Relaxed point defects in ZnGa4P4S (R3m)

Each is one defect in a periodic cell, named by the atoms that it adds and removes. Nearby atoms may have rearranged, and its site needn't be the most stable one. Unless it was free, the lattice is the bulk crystal's, which may come from another functional.

One Ga vacancy (Ga27P28S7Zn7, charge -3), relaxed in r2SCAN:
69
Lattice="-7.6953 -6.6643 0 1.9238 -9.9965 0 0 -2.2214 15.7264" pbc="T T T"
P -5.774 -16.653 2.272
P -3.846 -13.333 2.289
P -5.772 -9.982 2.284
P -1.931 -9.994 2.273
P -3.854 -6.656 2.271
P -0.019 -6.669 2.283
P -1.922 -3.329 2.269
Ga -5.774 -14.435 3.076
Ga -3.848 -11.113 3.075
Ga 0.006 -11.107 3.065
Ga -5.766 -7.772 3.076
Ga -1.929 -7.777 3.077
Ga 0.013 -4.45 3.065
Ga -3.837 -4.44 3.075
P 0.001 -11.098 5.449
P -0.002 -4.442 5.45
P -5.779 -14.438 5.462
P -3.855 -11.107 5.462
P -5.774 -7.764 5.461
P -1.929 -7.772 5.463
P -3.857 -4.439 5.459
Ga -3.847 -15.546 6.286
Ga -5.773 -12.223 6.281
Ga -1.914 -12.215 6.259
Ga -3.845 -8.889 6.265
Ga 0.003 -8.886 6.281
Ga -1.922 -5.548 6.259
Ga 0.007 -2.225 6.258
P -3.864 -15.539 8.643
P -5.772 -12.231 8.639
P -1.927 -12.216 8.616
P -3.852 -8.886 8.63
P 0.009 -8.875 8.638
P -1.929 -5.554 8.616
P 0 -2.218 8.615
Ga -5.775 -10.015 9.427
Ga -1.903 -9.998 9.422
Ga -3.854 -6.654 9.427
Ga -1.917 -3.333 9.419
Ga -5.767 -16.677 9.513
Ga -3.829 -13.321 9.518
Ga -0.008 -6.66 9.509
P -5.778 -16.463 11.822
P -4.011 -13.417 11.829
P -0.001 -13.324 11.78
P -5.756 -10.02 11.788
P -1.91 -9.963 11.782
P 0.152 -6.755 11.823
P -3.889 -6.655 11.788
Ga -2.003 -14.373 12.441
Ga -3.799 -11.208 12.43
Ga 0.103 -11.066 12.432
Ga -5.883 -7.757 12.434
Ga -1.859 -7.69 12.436
Ga -0.005 -4.543 12.434
S -5.774 -14.435 14.793
S -1.94 -14.436 14.813
S -3.848 -11.105 14.802
S 0 -11.092 14.807
S -5.781 -7.77 14.808
S -1.929 -7.769 14.807
S 0.006 -4.448 14.806
Zn -1.916 -12.211 15.647
Zn -3.852 -8.887 15.645
Zn -1.929 -5.545 15.645
Zn -0.006 -2.227 15.649
Zn -3.949 -15.5 15.667
Zn -5.758 -12.324 15.66
Zn 0.091 -8.824 15.66

One Ga vacancy (Ga27P28S7Zn7, charge -2, atomic moments summing to 0.6 μB), relaxed in r2SCAN:
69
Lattice="-7.6953 -6.6643 0 1.9238 -9.9965 0 0 -2.2214 15.7264" pbc="T T T"
P -5.774 -16.654 2.275
P -3.846 -13.33 2.298
P -5.772 -9.988 2.29
P -1.929 -9.991 2.283
P -3.852 -6.659 2.272
P -0.015 -6.662 2.297
P -1.92 -3.329 2.276
Ga -5.774 -14.435 3.074
Ga -3.847 -11.112 3.076
Ga 0.006 -11.108 3.063
Ga -5.766 -7.774 3.065
Ga -1.927 -7.774 3.077
Ga -3.835 -4.441 3.065
Ga 0.013 -4.445 3.073
P 0.002 -11.096 5.448
P -5.773 -7.769 5.449
P -3.855 -4.433 5.446
P -5.78 -14.436 5.458
P -3.856 -11.105 5.462
P -1.933 -7.765 5.461
P -0.005 -4.437 5.456
Ga -3.843 -15.549 6.246
Ga -1.916 -12.215 6.244
Ga -1.926 -5.542 6.25
Ga 0.007 -2.217 6.248
Ga -5.775 -12.219 6.266
Ga -3.845 -8.888 6.255
Ga -0.002 -8.883 6.261
P -3.858 -15.542 8.606
P -5.787 -12.234 8.632
P -1.934 -12.214 8.613
P -3.852 -8.882 8.628
P -0.005 -8.872 8.625
P -1.932 -5.543 8.614
P -0.002 -2.215 8.618
Ga -5.768 -16.653 9.447
Ga -5.772 -10.013 9.413
Ga -1.914 -10.003 9.416
Ga -3.851 -6.652 9.414
Ga -1.924 -3.324 9.413
Ga -3.845 -13.337 9.461
Ga -0.024 -6.66 9.498
P -5.737 -16.505 11.781
P -3.966 -13.453 11.793
P 0.028 -13.277 11.78
P -5.787 -10.013 11.779
P -1.951 -9.994 11.784
P 0.158 -6.777 11.813
P -3.846 -6.654 11.781
Ga -1.959 -14.386 12.471
Ga -3.872 -11.21 12.489
Ga 0.059 -11.013 12.494
Ga -5.813 -7.744 12.482
Ga -1.854 -7.714 12.465
Ga -0.017 -4.554 12.466
S -5.767 -14.444 14.769
S -1.935 -14.432 14.817
S -3.861 -11.118 14.824
S 0.004 -11.08 14.828
S -5.776 -7.764 14.821
S -1.922 -7.775 14.816
S -0.001 -4.456 14.817
Zn -3.951 -15.486 15.689
Zn -5.781 -12.349 15.681
Zn -1.916 -12.212 15.669
Zn -3.847 -8.886 15.658
Zn 0.103 -8.807 15.688
Zn -1.933 -5.553 15.663
Zn -0.002 -2.234 15.66

One interstitial S atom (Ga28P28S8Zn7, charge -2), loosely relaxed in r2SCAN:
71
Lattice="-7.6953 -6.6643 0 1.9238 -9.9965 0 0 -2.2214 15.7264" pbc="T T T"
Zn -1.426 -10.064 0.024
Zn -6.218 -9.824 0.039
Zn -3.796 -7.086 0.036
Zn -7.332 -6.397 0.031
P -5.754 -16.611 2.334
P -3.874 -13.254 2.302
P -5.829 -9.983 2.332
P -1.878 -9.985 2.322
P -3.837 -6.686 2.334
P -0.004 -6.646 2.324
P -1.97 -3.356 2.304
Ga -5.762 -14.402 3.108
Ga -3.85 -11.055 3.073
Ga 0.03 -11.115 3.073
Ga -5.771 -7.769 3.103
Ga -1.907 -7.772 3.111
Ga -3.884 -4.443 3.066
Ga -0.028 -4.438 3.112
P -5.769 -14.4 5.488
P -3.852 -11.058 5.467
P 0.012 -11.106 5.466
P -5.783 -7.757 5.49
P -1.928 -7.769 5.49
P -3.869 -4.429 5.453
P -0.017 -4.43 5.491
Ga -1.927 -12.203 6.23
Ga 0.015 -8.878 6.235
Ga -1.936 -5.544 6.246
Ga -3.846 -15.537 6.257
Ga -5.762 -12.182 6.271
Ga -3.853 -8.86 6.287
Ga 0.009 -2.216 6.281
P -3.848 -15.531 8.621
P -5.772 -12.186 8.645
P -1.925 -12.199 8.603
P 0.001 -8.872 8.597
P -1.929 -5.527 8.61
P -3.859 -8.865 8.659
P 0.015 -2.211 8.651
Ga -5.767 -16.641 9.4
Ga -3.841 -13.316 9.411
Ga -1.912 -9.983 9.397
Ga 0 -6.656 9.388
Ga -3.832 -6.639 9.42
Ga -1.921 -3.309 9.41
Ga -5.762 -9.985 9.538
P -5.76 -16.61 11.749
P -0.026 -6.652 11.741
P -3.847 -13.313 11.77
P -0.006 -13.297 11.766
P -1.898 -9.995 11.75
P -3.84 -6.634 11.776
P -5.766 -9.976 11.931
Ga -5.787 -14.392 12.527
Ga 0.048 -11.082 12.528
Ga -1.926 -7.791 12.528
Ga -1.913 -14.415 12.578
Ga -3.77 -11.117 12.641
Ga -5.77 -7.685 12.639
Ga -0.049 -4.466 12.625
S -5.949 -14.206 14.834
S -3.285 -11.426 14.819
S 0.293 -11.059 14.833
S -2.021 -8.033 14.831
S -5.705 -7.112 14.812
S -0.603 -4.737 14.789
S -1.92 -14.391 14.887
S -5.775 -10.008 14.951
Zn -3.986 -15.059 15.717
Zn 0.003 -8.877 15.715
Zn -2.273 -5.914 15.722

One interstitial S atom (Ga28P28S8Zn7, charge -1, atomic moments summing to 0.7 μB), loosely relaxed in r2SCAN:
71
Lattice="-7.6953 -6.6643 0 1.9238 -9.9965 0 0 -2.2214 15.7264" pbc="T T T"
Zn -2.046 -3.537 0.037
Zn -0.022 -0.043 0.042
Zn -3.92 -13 0.052
Zn -1.682 -10.158 0.052
Zn -3.543 -6.977 0.138
P -3.828 -13.296 2.342
P -5.755 -9.953 2.3
P 0.034 -6.658 2.321
P -1.916 -3.345 2.343
P -5.765 -16.647 2.359
P -1.872 -10.01 2.354
P -3.773 -6.686 2.405
Ga -5.741 -14.426 3.108
Ga -3.828 -11.079 3.103
Ga 0.04 -11.123 3.138
Ga -5.742 -7.761 3.115
Ga -1.854 -7.791 3.145
Ga -3.823 -4.447 3.108
Ga 0.04 -4.435 3.083
P -5.762 -14.423 5.486
P -3.849 -11.087 5.482
P 0.011 -11.113 5.505
P -5.771 -7.766 5.495
P -1.915 -7.78 5.503
P -3.851 -4.434 5.48
P 0.009 -4.438 5.467
Ga 0.015 -8.881 6.242
Ga -1.912 -5.549 6.24
Ga -3.837 -15.546 6.257
Ga -5.762 -12.207 6.265
Ga -1.923 -12.214 6.255
Ga -3.845 -8.881 6.276
Ga 0.018 -2.231 6.271
P -3.862 -15.545 8.621
P -5.782 -12.21 8.637
P -1.939 -12.21 8.622
P -3.874 -8.883 8.648
P -0.035 -8.869 8.592
P -1.934 -5.541 8.611
P -0.007 -2.218 8.637
Ga -5.814 -16.636 9.352
Ga -3.852 -13.334 9.41
Ga -1.935 -9.994 9.399
Ga -3.845 -6.659 9.399
Ga -0.009 -6.662 9.4
Ga -1.933 -3.325 9.397
Ga -5.787 -10.004 9.473
P -5.829 -16.606 11.682
P -3.859 -13.333 11.775
P -0.016 -13.309 11.762
P -1.93 -9.993 11.767
P -3.848 -6.653 11.766
P -0.023 -6.65 11.767
P -5.78 -9.981 11.854
Ga -1.92 -14.437 12.542
Ga 0.01 -11.096 12.532
Ga -1.927 -7.787 12.528
Ga -5.82 -7.697 12.475
Ga -5.788 -14.422 12.563
Ga -3.816 -11.122 12.588
Ga -0.042 -4.444 12.575
S -4.424 -17.085 14.58
S 0.02 -11.105 14.85
S -1.913 -7.903 14.847
S -0.329 -4.557 14.84
S -1.899 -14.519 14.857
S -5.875 -14.185 14.867
S -3.545 -11.424 14.851
S -5.577 -9.474 15.007
Zn -5.833 -11.864 15.706
Zn 0.082 -8.88 15.719

One interstitial P atom (Ga28P29S7Zn7, charge +1), loosely relaxed in r2SCAN:
71
Lattice="-7.6953 -6.6643 0 1.9238 -9.9965 0 0 -2.2214 15.7264" pbc="T T T"
P -5.859 -16.357 2.072
P -3.84 -6.452 2.132
P -3.831 -13.307 2.285
P -5.747 -10.215 2.295
P -1.904 -9.958 2.307
P -0.203 -6.583 2.29
P -1.816 -3.167 2.271
Ga -5.907 -14.22 3.043
Ga -3.712 -4.268 3.042
Ga -3.737 -11.167 3.115
Ga 0.091 -10.988 3.102
Ga -2.057 -7.774 3.119
P -5.829 -6.341 3.067
Ga -0.066 -4.441 3.138
Ga -5.763 -8.465 3.666
P -5.795 -14.444 5.414
P -3.817 -4.464 5.41
P -3.81 -11.161 5.486
P 0.04 -11.109 5.472
P -1.966 -7.816 5.486
P -0.018 -4.486 5.497
P -5.755 -7.976 5.876
Ga -3.842 -15.597 6.101
Ga -1.877 -12.267 6.246
Ga -5.753 -12.249 6.249
Ga 0.005 -8.889 6.24
Ga -1.937 -5.599 6.255
Ga -3.742 -9.018 6.411
Ga -0.083 -2.328 6.398
P -3.85 -15.55 8.547
P -5.767 -12.228 8.609
P -1.911 -12.226 8.623
P 0.003 -8.878 8.609
P -1.93 -5.558 8.617
P -3.807 -8.921 8.728
P -0.037 -2.252 8.724
Ga -5.755 -16.649 9.369
Ga -3.836 -13.35 9.374
Ga -5.762 -10.025 9.41
Ga -1.875 -10.021 9.435
Ga -3.854 -6.658 9.368
Ga 0.007 -6.662 9.381
Ga -1.949 -3.364 9.448
P -5.778 -16.627 11.746
P -3.858 -6.623 11.739
P -3.851 -13.315 11.76
P -0.012 -13.314 11.805
P -5.766 -9.986 11.777
P -1.917 -9.975 11.787
P 0.009 -6.639 11.754
Ga -5.768 -14.421 12.527
Ga -1.927 -14.42 12.537
Ga -3.836 -11.099 12.517
Ga 0.006 -11.08 12.507
Ga -5.767 -7.748 12.46
Ga -1.921 -7.733 12.474
Ga 0.011 -4.427 12.509
S -3.85 -11.059 14.846
S -0.036 -11.03 14.814
S -5.767 -7.679 14.77
S -1.928 -7.679 14.788
S 0.019 -4.378 14.829
S -5.799 -14.38 14.856
S -1.928 -14.388 14.852
Zn -5.77 -18.782 15.509
Zn -3.852 -8.806 15.553
Zn -3.855 -15.469 15.704
Zn -1.921 -12.173 15.711
Zn -5.772 -12.133 15.704
Zn -0.045 -8.813 15.696
Zn -1.907 -5.479 15.685

One interstitial P atom (Ga28P29S7Zn7, charge +3), loosely relaxed in r2SCAN:
71
Lattice="-7.6953 -6.6643 0 1.9238 -9.9965 0 0 -2.2214 15.7264" pbc="T T T"
P -5.721 -16.639 2.249
P -3.896 -13.294 2.255
P -5.727 -9.969 2.26
P -1.964 -9.963 2.253
P -3.852 -6.717 2.251
P -0.006 -6.711 2.261
P -1.936 -3.333 2.338
Ga 0.009 -10.919 2.967
Ga -4.01 -4.54 2.968
Ga 0.161 -4.531 2.982
Ga -5.767 -14.447 3.052
Ga -3.83 -11.106 3.072
Ga -5.767 -7.783 3.079
Ga -1.922 -7.768 3.08
P -1.961 -3.316 4.564
P -5.788 -14.464 5.426
P 0.016 -11.155 5.422
P -3.878 -11.082 5.442
P -5.725 -7.755 5.446
P -1.941 -7.805 5.449
P -3.816 -4.399 5.446
P -0.044 -4.41 5.443
Ga -3.925 -15.567 6.292
Ga -5.703 -12.269 6.282
Ga -3.845 -8.886 6.289
Ga -0.012 -8.822 6.293
Ga 0.124 -2.174 6.345
Ga -2.022 -12.144 6.36
Ga -1.926 -5.658 6.353
P -3.842 -15.54 8.628
P -5.783 -12.225 8.625
P -3.853 -8.88 8.634
P -0.004 -8.896 8.629
P -1.927 -12.204 8.677
P -1.925 -5.557 8.669
P 0.011 -2.218 8.665
Ga -5.761 -16.655 9.413
Ga -3.848 -13.332 9.418
Ga -5.754 -10.009 9.417
Ga -1.931 -9.979 9.429
Ga -3.847 -6.672 9.421
Ga 0.007 -6.676 9.419
Ga -1.914 -3.332 9.417
P -5.763 -16.66 11.77
P -3.853 -13.33 11.776
P -5.773 -10.003 11.775
P -1.924 -9.998 11.784
P -3.85 -6.663 11.78
P 0 -6.666 11.783
P -1.923 -3.331 11.777
Ga -5.765 -14.447 12.516
Ga -1.919 -14.442 12.508
Ga -3.844 -11.114 12.511
Ga 0.013 -11.11 12.509
Ga -5.761 -7.784 12.513
Ga -1.918 -7.781 12.514
Ga 0.005 -4.447 12.515
S -5.789 -14.441 14.83
S -1.939 -14.428 14.844
S -3.852 -11.108 14.822
S 0.006 -11.11 14.826
S -5.763 -7.77 14.828
S -1.923 -7.772 14.847
S 0.007 -4.439 14.851
Zn -1.931 -5.544 15.524
Zn -3.855 -8.9 15.65
Zn -3.87 -15.555 15.652
Zn -5.754 -12.231 15.659
Zn -1.923 -12.192 15.652
Zn -7.683 -8.866 15.652
Zn 0.008 -8.901 15.66

One interstitial P atom (Ga28P29S7Zn7, charge -1), loosely relaxed in r2SCAN:
71
Lattice="-7.6953 -6.6643 0 1.9238 -9.9965 0 0 -2.2214 15.7264" pbc="T T T"
Zn -2.119 -10.189 0.018
Zn -5.839 -9.915 0.023
Zn -0.511 -6.918 0.197
P -5.813 -16.633 2.274
P -3.885 -13.324 2.294
P -5.833 -9.974 2.331
P -1.998 -10.01 2.328
P -3.891 -6.671 2.312
P -1.958 -3.318 2.301
P -0.118 -6.68 2.432
Ga -5.81 -14.431 3.062
Ga -3.907 -11.116 3.092
Ga -0.025 -11.087 3.053
Ga -5.821 -7.758 3.089
Ga -3.879 -4.442 3.071
Ga -0.049 -4.432 3.104
Ga -2.01 -7.806 3.166
P 0.004 -11.075 5.427
P -3.845 -4.42 5.447
P -5.779 -14.416 5.453
P -3.868 -11.087 5.464
P -1.957 -7.784 5.518
P -5.784 -7.747 5.462
P -0.014 -4.422 5.474
Ga -3.841 -15.526 6.228
Ga -5.777 -12.205 6.242
Ga -1.904 -12.184 6.189
Ga 0.011 -8.873 6.242
Ga -1.926 -5.546 6.239
Ga 0 -2.198 6.231
Ga -3.873 -8.881 6.271
P -1.854 -12.161 8.544
P -3.821 -15.52 8.593
P -5.745 -12.199 8.607
P -3.833 -8.863 8.633
P 0.039 -8.858 8.613
P -1.898 -5.522 8.606
P 0.04 -2.188 8.597
Ga -3.751 -13.277 9.292
Ga -5.725 -16.643 9.42
Ga -5.743 -9.985 9.399
Ga -1.878 -9.966 9.388
Ga -3.815 -6.634 9.385
Ga 0.029 -6.642 9.398
Ga -1.875 -3.296 9.373
P -3.699 -13.24 11.615
P -1.862 -3.28 11.733
P -5.727 -16.581 11.783
P -5.731 -9.963 11.766
P -1.87 -9.952 11.764
P -3.804 -6.637 11.753
P 0.057 -6.625 11.764
Ga -5.599 -14.292 12.429
Ga -1.842 -14.408 12.489
Ga -3.788 -11.076 12.507
Ga -5.73 -7.735 12.531
Ga -1.858 -7.746 12.521
Ga 0.045 -4.41 12.521
Ga 0.047 -11.062 12.579
P -5.215 -14.043 14.662
S -6.305 -15.803 14.848
S -1.781 -14.534 14.796
S -0.259 -11.396 14.849
S -3.846 -11.084 14.828
S -5.72 -7.805 14.838
S -2 -7.752 14.838
S 0.012 -4.362 14.833
Zn -3.732 -15.539 15.7
Zn 1.86 -12.081 15.68
Zn -3.867 -8.903 15.713
Zn -1.821 -5.535 15.714

One interstitial P atom (Ga28P29S7Zn7, charge -3), loosely relaxed in r2SCAN:
71
Lattice="-7.6953 -6.6643 0 1.9238 -9.9965 0 0 -2.2214 15.7264" pbc="T T T"
Zn -1.936 -9.994 0.041
Zn 0.042 -6.652 0.043
Zn -1.948 -3.359 0.047
Zn -3.822 -13.328 0.18
Zn -3.85 -6.664 0.173
P -5.768 -16.662 2.315
P -5.743 -9.973 2.325
P -1.915 -9.971 2.37
P 0.017 -6.66 2.367
P -1.916 -3.327 2.373
P -3.834 -13.274 2.477
P -3.798 -6.671 2.468
Ga -5.755 -14.452 3.138
Ga 0.017 -11.1 3.139
Ga -5.76 -7.768 3.14
Ga 0.045 -4.427 3.112
Ga -3.827 -11.063 3.194
Ga -1.883 -7.775 3.208
Ga -3.827 -4.434 3.2
P -5.784 -14.468 5.501
P -3.848 -11.08 5.548
P -0.008 -11.106 5.514
P -5.787 -7.77 5.512
P 0.048 -4.416 5.457
P -1.921 -7.737 5.552
P -3.825 -4.436 5.558
Ga -3.837 -15.552 6.302
Ga -5.763 -12.248 6.268
Ga -1.923 -12.216 6.332
Ga -3.845 -8.858 6.319
Ga -0.027 -8.887 6.303
Ga -1.836 -5.499 6.348
Ga 0.001 -2.225 6.31
P -3.962 -15.57 8.645
P -5.795 -12.345 8.616
P -0.154 -8.868 8.642
P -1.975 -5.581 8.647
P -1.918 -12.251 8.699
P -3.954 -8.957 8.655
P -0.031 -2.205 8.667
Ga -5.937 -16.609 9.394
Ga -3.839 -13.377 9.45
Ga -5.837 -10.159 9.364
Ga -0.075 -6.643 9.45
Ga -1.891 -3.403 9.441
Ga -2.02 -10.019 9.452
Ga -4.576 -7.068 9.869
P -2.934 -6.15 11.156
P -5.885 -10.184 11.728
Ga -5.926 -7.871 11.681
P -5.955 -16.63 11.754
P -3.809 -13.387 11.832
P -0.012 -13.249 11.836
P -2.049 -9.985 11.831
P 0.017 -6.763 11.842
Ga -0.089 -4.534 12.529
Ga -1.881 -14.549 12.561
Ga -5.732 -14.448 12.566
Ga -3.921 -11.148 12.557
Ga -0.094 -11.074 12.571
Ga -2.08 -7.745 12.595
S -4.742 -7.197 13.443
S -5.732 -14.439 14.91
S -1.916 -14.407 14.943
S -3.856 -11.101 14.894
S -0.041 -11.087 14.902
S -0.038 -4.481 14.875
S -1.893 -7.808 14.96
P -5.733 -7.752 15.213
Zn -5.774 -12.211 15.721
Zn 0.001 -2.233 15.663

One interstitial P atom (Ga28P29S7Zn7, charge +2, atomic moments summing to 0.5 μB), relaxed in r2SCAN:
71
Lattice="-7.6953 -6.6643 0 1.9238 -9.9965 0 0 -2.2214 15.7264" pbc="T T T"
P -5.705 -16.57 2.223
P -3.82 -13.435 2.244
P -5.72 -10.198 2.239
P -0.237 -6.606 2.236
P -1.741 -3.18 2.242
P -1.932 -10.028 2.318
P -3.917 -6.592 2.275
P -5.847 -5.532 3.017
Ga 0.009 -4.438 3.139
Ga -6.106 -14.241 3.183
Ga -3.788 -11.19 3.188
Ga 0.021 -11.009 3.199
Ga -5.727 -8.125 3.179
Ga -2.005 -7.829 3.179
Ga -3.519 -4.277 3.153
P -5.839 -14.404 5.512
P -3.842 -11.129 5.519
P 0.01 -11.084 5.528
P -5.779 -7.827 5.501
P -1.954 -7.782 5.512
P -3.803 -4.412 5.484
P -0.002 -4.447 5.483
Ga -3.85 -15.543 6.134
Ga -5.779 -12.199 6.307
Ga -1.901 -12.212 6.304
Ga -3.843 -8.913 6.305
Ga -0.031 -8.878 6.315
Ga -1.906 -5.561 6.283
Ga -0.008 -2.248 6.291
P -3.854 -15.548 8.551
P -3.852 -8.892 8.649
P -1.926 -5.551 8.631
P 0.004 -2.228 8.639
P -5.78 -12.226 8.65
P -1.916 -12.219 8.651
P -0.009 -8.882 8.658
Ga -5.754 -16.66 9.374
Ga -3.84 -13.349 9.384
Ga -5.764 -10.01 9.407
Ga -1.921 -10.005 9.419
Ga -3.858 -6.657 9.368
Ga -0.005 -6.665 9.419
Ga -1.911 -3.339 9.411
P -5.768 -16.66 11.749
P -3.861 -6.648 11.742
P -3.855 -13.337 11.765
P -5.766 -10.002 11.77
P -1.927 -9.994 11.785
P -0.006 -6.659 11.786
P -1.921 -3.33 11.781
Ga -5.772 -14.452 12.503
Ga -1.921 -14.438 12.51
Ga -3.84 -11.118 12.516
Ga 0.011 -11.108 12.504
Ga -5.761 -7.779 12.474
Ga -1.938 -7.767 12.493
Ga 0.014 -4.439 12.513
S -5.79 -14.471 14.835
S -1.923 -14.433 14.845
S -0.009 -11.114 14.839
S -5.76 -7.766 14.799
S -1.945 -7.742 14.82
S 0.032 -4.433 14.839
S -3.84 -11.108 14.854
Zn -3.843 -15.567 15.628
Zn -5.754 -12.247 15.641
Zn -7.671 -8.859 15.608
Zn -0.039 -8.891 15.633
Zn -1.903 -5.529 15.646
Zn -1.922 -12.224 15.712
Zn -3.855 -8.875 15.652

One interstitial P atom (Ga28P29S7Zn7, charge -2, atomic moments summing to 0.5 μB), loosely relaxed in r2SCAN:
71
Lattice="-7.6953 -6.6643 0 1.9238 -9.9965 0 0 -2.2214 15.7264" pbc="T T T"
Zn -5.768 -9.984 0.049
Zn -1.919 -9.981 0.047
Zn -3.78 -6.639 0.136
Zn 0.049 -6.619 0.051
Zn -1.936 -3.346 0.051
Zn -3.739 -13.294 0.165
P -5.76 -16.652 2.286
P -5.768 -9.991 2.378
P -1.919 -9.973 2.376
P -3.804 -6.68 2.44
P 0.011 -6.647 2.375
P -1.924 -3.333 2.38
P -3.822 -13.287 2.464
Ga -5.758 -14.449 3.114
Ga 0.02 -11.097 3.119
Ga -5.769 -7.767 3.129
Ga -3.828 -11.08 3.184
Ga -1.889 -7.768 3.195
Ga -3.825 -4.455 3.199
Ga 0.007 -4.438 3.174
P -5.82 -14.475 5.479
P -3.868 -11.11 5.535
P -0.028 -11.111 5.506
P -5.818 -7.785 5.5
P -1.964 -7.767 5.555
P -3.858 -4.462 5.577
P -0.036 -4.471 5.559
Ga -3.889 -15.564 6.275
Ga -5.784 -12.268 6.262
Ga -1.936 -12.229 6.32
Ga -3.888 -8.898 6.29
Ga -0.052 -8.897 6.297
Ga -0.032 -2.239 6.301
Ga -1.951 -5.579 6.453
P -4.01 -15.568 8.614
P -5.776 -12.353 8.614
P -3.972 -9.006 8.62
P -0.172 -8.878 8.645
P -1.928 -12.238 8.693
P -0.029 -2.199 8.66
P -1.881 -5.522 8.906
Ga -5.962 -16.608 9.406
Ga -3.828 -13.388 9.45
Ga -5.848 -10.176 9.37
Ga -2.037 -10.018 9.462
Ga 0.036 -6.696 9.526
Ga -1.888 -3.276 9.525
Ga -4.704 -7.147 9.779
P -2.984 -6.168 10.876
P -5.865 -10.198 11.74
Ga -5.948 -7.894 11.661
P -5.959 -16.637 11.772
P -3.818 -13.404 11.824
P -2.062 -9.972 11.833
P -0.003 -13.235 11.895
P 0.046 -6.745 11.898
Ga -1.872 -14.571 12.487
Ga -2.065 -7.71 12.506
Ga -5.716 -14.477 12.626
Ga -3.907 -11.165 12.586
Ga -0.117 -11.045 12.619
Ga -0.068 -4.512 12.585
S -4.644 -7.118 13.308
S -5.697 -14.43 14.946
S -1.87 -14.379 14.899
S -3.849 -11.099 14.91
S -0.012 -11.062 14.925
S -1.854 -7.775 14.901
S -0.007 -4.448 14.907
P -5.626 -7.694 15.127
Zn -7.612 -8.834 15.633

One interstitial Zn atom (Ga28P28S7Zn8, charge +2), relaxed in r2SCAN:
71
Lattice="-7.6953 -6.6643 0 1.9238 -9.9965 0 0 -2.2214 15.7264" pbc="T T T"
Zn -5.761 -5.56 1.498
P -5.788 -16.657 2.309
P -3.852 -13.314 2.308
P -5.789 -10.018 2.276
P -1.92 -9.998 2.264
P -3.831 -6.688 2.317
P -0.011 -6.643 2.279
P -1.911 -3.335 2.274
Ga -0.067 -11.163 3.121
Ga -3.842 -11.017 3.117
Ga -1.828 -7.83 3.122
Ga 0 -4.447 3.109
Ga -5.84 -14.392 3.17
Ga -5.767 -7.865 3.166
Ga -3.77 -4.417 3.167
P -5.781 -14.433 5.499
P -3.852 -11.108 5.463
P 0 -11.102 5.466
P -5.781 -7.779 5.496
P -1.934 -7.773 5.464
P -3.849 -4.441 5.496
P -0.006 -4.441 5.46
Ga -1.911 -5.555 6.249
Ga -3.847 -15.553 6.253
Ga -5.777 -12.208 6.251
Ga -1.919 -12.214 6.252
Ga -3.843 -8.892 6.253
Ga -0.005 -8.887 6.256
Ga -0.003 -2.236 6.256
P -3.853 -15.548 8.614
P -5.775 -12.218 8.611
P -1.926 -12.212 8.612
P -3.847 -8.883 8.616
P -0.011 -8.885 8.614
P -1.919 -5.551 8.609
P -0.006 -2.222 8.616
Ga -5.773 -16.662 9.37
Ga -3.843 -13.329 9.374
Ga -5.767 -10.002 9.37
Ga -1.922 -10.001 9.388
Ga -3.837 -6.661 9.369
Ga 0.005 -6.667 9.381
Ga -1.923 -3.335 9.379
P -5.776 -16.652 11.75
P -5.775 -10.01 11.75
P -3.843 -6.656 11.75
P -3.854 -13.327 11.751
P -0.003 -13.324 11.755
P -1.924 -9.992 11.764
P -0.004 -6.658 11.758
Ga -5.764 -7.783 12.405
Ga -5.768 -14.435 12.495
Ga -1.923 -14.434 12.489
Ga -3.837 -11.111 12.493
Ga 0.008 -11.111 12.492
Ga -1.916 -7.778 12.496
Ga -0.005 -4.443 12.499
S -5.79 -14.421 14.824
S -1.91 -14.426 14.819
S -3.853 -11.125 14.822
S -0.02 -11.088 14.821
S -5.778 -7.77 14.807
S -1.909 -7.768 14.825
S -0.012 -4.457 14.827
Zn -3.848 -15.439 15.644
Zn 1.827 -12.264 15.646
Zn -5.778 -12.209 15.685
Zn -1.92 -12.214 15.668
Zn -3.75 -8.947 15.653
Zn 0.007 -8.883 15.686
Zn -1.933 -5.557 15.682
